Relaxed point defects in PdTe (P63/mmc)

Each is one defect in a periodic cell, named by the atoms that it adds and removes. Nearby atoms may have rearranged, and its site needn't be the most stable one. Unless it was free, the lattice is the bulk crystal's, which may come from another functional.

One interstitial H atom (HPd16Te16), relaxed in r2SCAN with the lattice free:
33
Lattice="-4.1654 -7.3574 -0.0388 -8.3308 0 0 0 -0.0604 -11.4825" pbc="T T T"
Pd -4.164 -0.062 -11.479
H -4.164 -6.565 -10.158
Te -8.33 -4.993 -10.079
Te -6.227 -1.339 -10.054
Te -2.102 -1.339 -10.054
Te -4.164 -4.589 -10.034
Pd -10.378 -3.707 -8.589
Pd -6.281 -3.707 -8.589
Pd -8.33 -0.204 -8.63
Pd -4.164 -0.046 -8.607
Te -10.43 -6.192 -7.234
Te -6.23 -6.192 -7.234
Te -8.33 -2.559 -7.124
Te -4.164 -2.449 -7.102
Pd -8.33 -7.376 -5.774
Pd -8.33 -0.093 -5.766
Pd -10.43 -3.75 -5.74
Pd -6.229 -3.75 -5.74
Te -8.33 -4.957 -4.337
Te -4.164 -5.01 -4.33
Te -6.227 -1.276 -4.311
Te -2.102 -1.276 -4.311
Pd -6.215 -3.744 -2.903
Pd -2.114 -3.744 -2.903
Pd -8.33 -0.087 -2.878
Pd -4.164 -0.018 -2.863
Te -8.33 -2.563 -1.535
Te -4.164 -2.441 -1.512
Te -10.438 -6.176 -1.438
Te -6.221 -6.176 -1.438
Pd -10.396 -3.679 -0.046
Pd -6.264 -3.679 -0.046
Pd -8.33 -0.222 -0.031

One interstitial He atom (HePd36Te36), relaxed in r2SCAN with the lattice free:
73
Lattice="0 0 -11.4541 -6.2869 -10.8892 0 -6.2869 10.8892 0" pbc="T T T"
Pd -4.19 -7.198 -11.434
Pd -6.295 -3.623 -11.435
Pd -8.338 -0.012 -11.434
Pd -4.19 0.023 -11.435
Pd -0.041 -0.012 -11.434
Pd -6.274 3.648 -11.446
Pd -2.105 3.648 -11.446
Pd -8.371 7.266 -11.435
Pd -4.19 7.258 -11.446
Te -6.382 -8.401 -10.002
Te -8.375 -4.824 -10.002
Te -4.19 -4.827 -10.002
Te -10.477 -1.309 -10.002
Te -6.284 -1.198 -10.002
Te -2.095 -1.198 -10.002
He -10.477 1.222 -10.002
Te -4.19 2.425 -10.002
Te -8.284 2.488 -10.002
Te -6.292 6.065 -10.002
Pd -4.19 -7.198 -8.57
Pd -6.295 -3.623 -8.569
Pd -8.338 -0.012 -8.57
Pd -4.19 0.023 -8.569
Pd -0.041 -0.012 -8.57
Pd -6.274 3.648 -8.559
Pd -2.105 3.648 -8.559
Pd -8.371 7.266 -8.569
Pd -4.19 7.258 -8.559
Te -6.285 -6.034 -7.127
Te -8.378 -2.409 -7.127
Te -4.19 -2.408 -7.148
Te -10.477 1.222 -7.129
Te -6.283 1.22 -7.127
Te -2.097 1.22 -7.127
Te -8.381 4.855 -7.127
Te -4.19 4.852 -7.142
Te -6.288 8.48 -7.127
Pd -6.279 -10.873 -5.706
Pd -4.19 -7.255 -5.706
Pd -8.385 -7.245 -5.703
Pd -10.477 -3.623 -5.703
Pd -6.281 -3.615 -5.707
Pd -2.098 -3.615 -5.707
Pd -8.387 0.016 -5.706
Pd -4.19 0.008 -5.707
Pd -6.281 3.644 -5.703
Te -6.295 -8.452 -4.275
Te -8.375 -4.824 -4.275
Te -4.19 -4.831 -4.275
Te -10.477 -1.209 -4.275
Te -6.289 -1.196 -4.275
Te -2.091 -1.196 -4.275
Te -8.371 2.438 -4.275
Te -4.19 2.425 -4.275
Te -6.291 6.065 -4.275
Pd -6.279 -10.873 -2.845
Pd -4.19 -7.255 -2.845
Pd -8.385 -7.245 -2.847
Pd -10.477 -3.623 -2.847
Pd -6.281 -3.615 -2.843
Pd -2.098 -3.615 -2.843
Pd -8.387 0.016 -2.845
Pd -4.19 0.008 -2.843
Pd -6.281 3.644 -2.847
Te -6.285 -6.034 -1.423
Te -8.378 -2.409 -1.423
Te -4.19 -2.408 -1.402
Te -10.477 1.222 -1.422
Te -6.283 1.22 -1.423
Te -2.097 1.22 -1.423
Te -8.381 4.855 -1.423
Te -4.19 4.852 -1.409
Te -6.288 8.48 -1.423

One interstitial F atom (FPd36Te36), relaxed in r2SCAN with the lattice free:
73
Lattice="-0.185 0.1068 -11.504 -6.2532 -10.8307 0 -6.3626 10.894 -0.2071" pbc="T T T"
Pd -8.603 0.14 -11.562
Pd -6.58 3.767 -11.608
Pd -4.479 7.405 -11.608
Pd -4.396 -7.078 -11.498
Pd -0.249 0.106 -11.498
Te -6.631 -8.219 -10.477
Te -8.552 -4.694 -10.161
Te -4.365 -4.661 -10.163
Te -10.718 -1.072 -10.153
Te -2.326 -1.13 -10.163
Te -4.391 2.512 -10.161
Te -8.611 2.578 -10.153
Te -6.508 6.151 -10.191
Te -6.512 -1.067 -10.13
Pd -8.454 -7.167 -8.772
F -11.713 1.936 -8.831
Pd -10.47 4.089 -8.831
Pd -8.587 7.351 -8.831
Pd -6.703 10.613 -8.831
Pd -10.611 -3.509 -8.737
Pd -6.454 -3.514 -8.717
Pd -8.611 0.144 -8.682
Pd -4.364 0.105 -8.717
Pd -6.447 3.703 -8.737
Te -6.346 -5.951 -7.301
Te -8.513 -2.328 -7.293
Te -4.303 -2.343 -7.263
Te -2.2 1.23 -7.301
Te -6.42 1.296 -7.293
Te -8.485 4.938 -7.291
Te -4.299 4.876 -7.324
Te -6.447 8.469 -7.291
Te -10.433 1.197 -6.977
Pd -12.668 0.056 -5.956
Pd -10.563 3.702 -5.956
Pd -10.558 -3.554 -5.861
Pd -6.381 3.68 -5.861
Pd -2.208 3.668 -5.892
Pd -6.332 -3.597 -5.846
Pd -4.232 0.041 -5.846
Pd -2.205 -3.554 -5.74
Pd -8.388 0.016 -5.744
Te -6.402 6.089 -4.46
Te -6.332 -8.392 -4.392
Te -8.45 -4.761 -4.432
Te -10.526 -1.165 -4.369
Te -6.308 -1.185 -4.411
Te -8.434 2.457 -4.369
Te -4.282 2.457 -4.432
Te -4.253 -4.797 -4.336
Te -2.153 -1.159 -4.336
Pd -12.653 0.094 -3.079
Pd -10.589 3.67 -3.079
Pd -8.494 7.298 -3.079
Pd -10.509 -3.569 -2.981
Pd -6.37 -3.561 -2.969
Pd -4.282 0.056 -2.969
Pd -6.345 3.645 -2.981
Pd -2.207 3.667 -3.04
Pd -8.419 0.034 -2.91
Te -6.354 -5.964 -1.581
Te -2.192 1.244 -1.581
Te -10.548 1.263 -1.558
Te -8.473 4.861 -1.614
Te -6.373 8.498 -1.614
Te -8.43 -2.369 -1.518
Te -4.225 -2.388 -1.49
Te -6.344 1.244 -1.518
Te -4.318 4.886 -1.539
Pd -2.238 3.686 -0.205
Pd -8.421 7.255 -0.21
Pd -6.321 -3.575 -0.089
Pd -4.245 0.021 -0.089

One interstitial B atom (BPd36Te36), relaxed in r2SCAN with the lattice free:
73
Lattice="0 0 -11.4797 -6.2717 -10.8629 0 -6.3865 10.9292 0" pbc="T T T"
Pd -10.574 3.664 -11.476
Pd -8.447 7.348 -11.476
Te -4.301 2.498 -10.188
Te -8.37 -4.774 -10.073
Te -4.173 -4.817 -10.057
Te -10.417 -1.213 -10.135
Te -6.31 -1.204 -10.073
Te -8.458 2.477 -10.056
Te -6.361 6.109 -10.056
Te -6.285 -8.45 -10.007
Te -2.083 -1.172 -10.007
Pd -8.427 -7.1 -8.653
Pd -12.472 -0.026 -8.673
Pd -4.324 0.008 -8.653
Pd -4.17 -7.217 -8.614
Pd -10.478 -3.568 -8.628
Pd -6.272 -3.606 -8.617
Pd -2.094 -3.621 -8.614
Pd -8.407 0.018 -8.628
Pd -6.365 3.69 -8.613
Te -6.273 -6.011 -7.178
Te -8.379 -2.389 -7.178
Te -4.19 -2.402 -7.178
B -0.888 0.528 -7.178
Te -10.432 1.287 -7.178
Te -6.387 1.256 -7.178
Te -2.722 1.587 -7.178
Te -8.465 4.903 -7.178
Te -4.268 4.926 -7.178
Te -6.317 8.414 -7.178
Pd -4.17 -7.217 -5.743
Pd -8.427 -7.1 -5.704
Pd -10.478 -3.568 -5.728
Pd -6.272 -3.606 -5.74
Pd -2.094 -3.621 -5.743
Pd -12.472 -0.026 -5.683
Pd -8.407 0.018 -5.728
Pd -4.324 0.008 -5.704
Pd -6.365 3.69 -5.744
Te -6.285 -8.45 -4.349
Te -8.37 -4.774 -4.284
Te -4.173 -4.817 -4.3
Te -6.31 -1.204 -4.284
Te -2.083 -1.172 -4.349
Te -8.458 2.477 -4.3
Te -6.361 6.109 -4.3
Te -10.417 -1.213 -4.222
Te -4.301 2.498 -4.168
Pd -8.378 -7.225 -2.865
Pd -10.503 -3.607 -2.859
Pd -6.266 -3.609 -2.865
Pd -4.19 0.028 -2.865
Pd -12.626 0.063 -2.86
Pd -8.387 0.06 -2.859
Pd -10.574 3.664 -2.88
Pd -6.388 3.703 -2.862
Pd -8.447 7.348 -2.88
Te -6.27 -6.049 -1.438
Te -8.344 -2.409 -1.438
Te -4.155 -2.386 -1.438
Te -2.076 1.213 -1.438
Te -10.519 1.264 -1.438
Te -6.331 1.257 -1.438
Te -8.482 4.912 -1.438
Te -4.241 4.877 -1.438
Te -6.341 8.5 -1.438
Pd -8.378 -7.225 -0.011
Pd -10.503 -3.607 -0.017
Pd -6.266 -3.609 -0.011
Pd -4.19 0.028 -0.011
Pd -12.626 0.063 -0.017
Pd -8.387 0.06 -0.017
Pd -6.388 3.703 -0.015

One interstitial N atom (NPd36Te36), relaxed in r2SCAN with the lattice free:
73
Lattice="0 0 -11.4959 -12.5576 -0.0149 0 -6.2658 10.9232 0" pbc="T T T"
Te -16.739 9.618 -10.179
Te -12.543 2.421 -10.062
Te -8.367 2.417 -10.09
Te -4.19 2.415 -10.076
Te -14.636 6.031 -10.06
Te -10.46 6.122 -10.123
Te -6.279 6.051 -10.061
Te -12.532 9.701 -10.074
Te -8.387 9.718 -10.072
Pd -10.443 3.874 -8.702
Pd -14.634 10.825 -8.661
Pd -6.301 10.884 -8.661
Pd -4.205 0.03 -8.629
Pd -6.274 3.642 -8.623
Pd -2.097 3.638 -8.626
Pd -12.541 7.293 -8.638
Pd -8.36 7.325 -8.64
Pd -4.18 7.263 -8.633
Te -10.478 0.667 -7.192
Te -6.309 1.219 -7.192
Te -2.1 1.229 -7.192
N -10.184 2.565 -7.192
Te -4.182 4.841 -7.192
Te -12.585 4.915 -7.192
Te -8.31 4.972 -7.192
Te -14.638 8.441 -7.192
Te -10.46 8.527 -7.192
Te -6.267 8.479 -7.192
Pd -4.205 0.03 -5.755
Pd -6.274 3.642 -5.761
Pd -2.097 3.638 -5.758
Pd -4.18 7.263 -5.752
Pd -10.443 3.874 -5.683
Pd -12.541 7.293 -5.747
Pd -8.36 7.325 -5.745
Pd -14.634 10.825 -5.723
Pd -6.301 10.884 -5.723
Te -12.543 2.421 -4.322
Te -8.367 2.417 -4.295
Te -4.19 2.415 -4.308
Te -14.636 6.031 -4.324
Te -10.46 6.122 -4.261
Te -6.279 6.051 -4.323
Te -12.532 9.701 -4.31
Te -8.387 9.718 -4.312
Te -16.739 9.618 -4.205
Pd -8.36 0.004 -2.873
Pd -4.192 0.006 -2.878
Pd -0.018 0.02 -2.874
Pd -14.614 3.608 -2.888
Pd -10.456 3.64 -2.863
Pd -6.313 3.622 -2.885
Pd -4.176 7.218 -2.871
Pd -12.582 7.288 -2.872
Pd -8.328 7.305 -2.871
Te -10.466 1.219 -1.444
Te -6.286 1.209 -1.444
Te -2.089 1.218 -1.444
Te -4.18 4.811 -1.444
Te -12.564 4.858 -1.444
Te -8.353 4.876 -1.444
Te -14.645 8.468 -1.444
Te -10.457 8.526 -1.444
Te -6.263 8.486 -1.444
Pd -8.36 0.004 -0.016
Pd -4.192 0.006 -0.011
Pd -0.018 0.02 -0.015
Pd -14.614 3.608 -0.001
Pd -10.456 3.64 -0.026
Pd -6.313 3.622 -0.003
Pd -4.176 7.218 -0.017
Pd -12.582 7.288 -0.017
Pd -8.328 7.305 -0.017

One interstitial O atom (OPd36Te36), relaxed in r2SCAN with the lattice free:
73
Lattice="0 0 -11.5194 -6.2659 -10.8526 0 -6.3346 10.8922 0" pbc="T T T"
Te -10.421 -1.199 -10.173
Te -4.257 2.477 -10.2
Te -6.258 -8.433 -10.104
Te -8.362 -4.783 -10.079
Te -4.178 -4.803 -10.097
Te -6.288 -1.191 -10.079
Te -2.076 -1.187 -10.103
Te -8.416 2.457 -10.064
Te -6.319 6.09 -10.064
Pd -12.317 -0.104 -8.777
Pd -8.401 -7.169 -8.68
Pd -10.45 -3.561 -8.653
Pd -8.391 0.007 -8.653
Pd -4.242 0.037 -8.68
Pd -6.236 -3.615 -8.64
Pd -10.497 3.675 -8.638
Pd -6.309 3.663 -8.646
Pd -8.415 7.283 -8.638
Te -6.251 -6.032 -7.203
Te -8.346 -2.397 -7.203
Te -4.15 -2.393 -7.203
O -0.973 0.578 -7.203
Te -10.431 1.21 -7.203
Te -6.333 1.256 -7.203
Te -2.61 1.526 -7.203
Te -8.418 4.88 -7.203
Te -4.237 4.886 -7.203
Te -6.245 8.457 -7.203
Pd -10.45 -3.561 -5.753
Pd -6.236 -3.615 -5.766
Pd -8.391 0.007 -5.753
Pd -10.497 3.675 -5.768
Pd -6.309 3.663 -5.76
Pd -8.415 7.283 -5.768
Pd -8.401 -7.169 -5.727
Pd -4.242 0.037 -5.726
Pd -12.317 -0.104 -5.629
Te -6.258 -8.433 -4.302
Te -8.362 -4.783 -4.327
Te -4.178 -4.803 -4.309
Te -6.288 -1.191 -4.327
Te -2.076 -1.187 -4.303
Te -8.416 2.457 -4.342
Te -6.319 6.09 -4.342
Te -10.421 -1.199 -4.233
Te -4.257 2.477 -4.206
Pd -8.339 -7.203 -2.872
Pd -4.184 -7.24 -2.887
Pd -6.273 -3.594 -2.885
Pd -2.071 -3.579 -2.887
Pd -12.572 0.042 -2.85
Pd -4.181 -0.001 -2.871
Pd -8.325 0.064 -2.875
Pd -6.354 3.688 -2.876
Pd -4.201 7.206 -2.875
Te -6.273 -5.994 -1.443
Te -8.361 -2.388 -1.443
Te -4.194 -2.394 -1.443
Te -2.07 1.215 -1.443
Te -10.451 1.263 -1.443
Te -6.278 1.259 -1.443
Te -4.213 4.836 -1.443
Te -8.442 4.893 -1.443
Te -6.302 8.448 -1.443
Pd -8.339 -7.203 -0.015
Pd -4.184 -7.24 0
Pd -6.273 -3.594 -0.001
Pd -2.071 -3.579 0
Pd -12.572 0.042 -0.037
Pd -4.181 -0.001 -0.015
Pd -8.325 0.064 -0.012
Pd -6.354 3.688 -0.011
Pd -4.201 7.206 -0.012

One interstitial C atom (CPd36Te36, net moment 0.4 μB), relaxed in r2SCAN with the lattice free:
73
Lattice="0 0 -11.483 -6.281 -10.9651 0 -12.562 0 0" pbc="T T T"
Te -10.467 -1.307 -10.184
Te -10.467 -8.53 -10.062
Te -12.565 -4.888 -10.066
Te -8.369 -4.888 -10.066
Te -4.186 -4.786 -10.107
Te -6.252 -1.207 -10.074
Te -2.12 -1.207 -10.074
Te -14.66 -8.528 -10.044
Te -6.273 -8.528 -10.044
Pd -4.186 -7.121 -8.665
Pd -8.317 -0.075 -8.655
Pd -0.054 -0.075 -8.655
Pd -10.467 -10.94 -8.622
Pd -12.55 -7.308 -8.619
Pd -8.384 -7.308 -8.619
Pd -10.467 -3.683 -8.622
Pd -6.279 -3.609 -8.634
Pd -2.093 -3.609 -8.634
Te -16.748 -10.361 -7.184
Te -12.559 -9.736 -7.184
Te -8.374 -9.736 -7.184
C -16.748 -8.352 -7.184
Te -10.467 -6.102 -7.184
Te -14.565 -5.98 -7.184
Te -6.368 -5.98 -7.184
Te -12.571 -2.473 -7.184
Te -8.362 -2.473 -7.184
Te -4.186 -2.396 -7.184
Pd -10.467 -10.94 -5.746
Pd -12.55 -7.308 -5.749
Pd -8.384 -7.308 -5.749
Pd -4.186 -7.121 -5.703
Pd -10.467 -3.683 -5.747
Pd -6.279 -3.609 -5.734
Pd -2.093 -3.609 -5.734
Pd -8.317 -0.075 -5.714
Pd -0.054 -0.075 -5.714
Te -14.66 -8.528 -4.324
Te -10.467 -8.53 -4.306
Te -6.273 -8.528 -4.324
Te -12.565 -4.888 -4.303
Te -8.369 -4.888 -4.303
Te -4.186 -4.786 -4.261
Te -6.252 -1.207 -4.294
Te -2.12 -1.207 -4.294
Te -10.467 -1.307 -4.185
Pd -14.654 -10.951 -2.872
Pd -6.28 -10.951 -2.872
Pd -10.467 -10.942 -2.87
Pd -12.595 -7.322 -2.884
Pd -8.338 -7.322 -2.884
Pd -4.186 -7.295 -2.867
Pd -10.467 -3.711 -2.865
Pd -14.635 -3.638 -2.867
Pd -6.298 -3.638 -2.867
Te -16.748 -9.727 -1.443
Te -12.578 -9.726 -1.443
Te -8.356 -9.726 -1.443
Te -14.651 -6.074 -1.443
Te -10.467 -6.126 -1.443
Te -6.283 -6.074 -1.443
Te -12.567 -2.449 -1.443
Te -8.366 -2.449 -1.443
Te -4.186 -2.38 -1.443
Pd -14.654 -10.951 -0.013
Pd -6.28 -10.951 -0.013
Pd -10.467 -10.942 -0.015
Pd -12.595 -7.322 -0.001
Pd -8.338 -7.322 -0.001
Pd -4.186 -7.295 -0.018
Pd -10.467 -3.711 -0.021
Pd -14.635 -3.638 -0.019
Pd -6.298 -3.638 -0.019
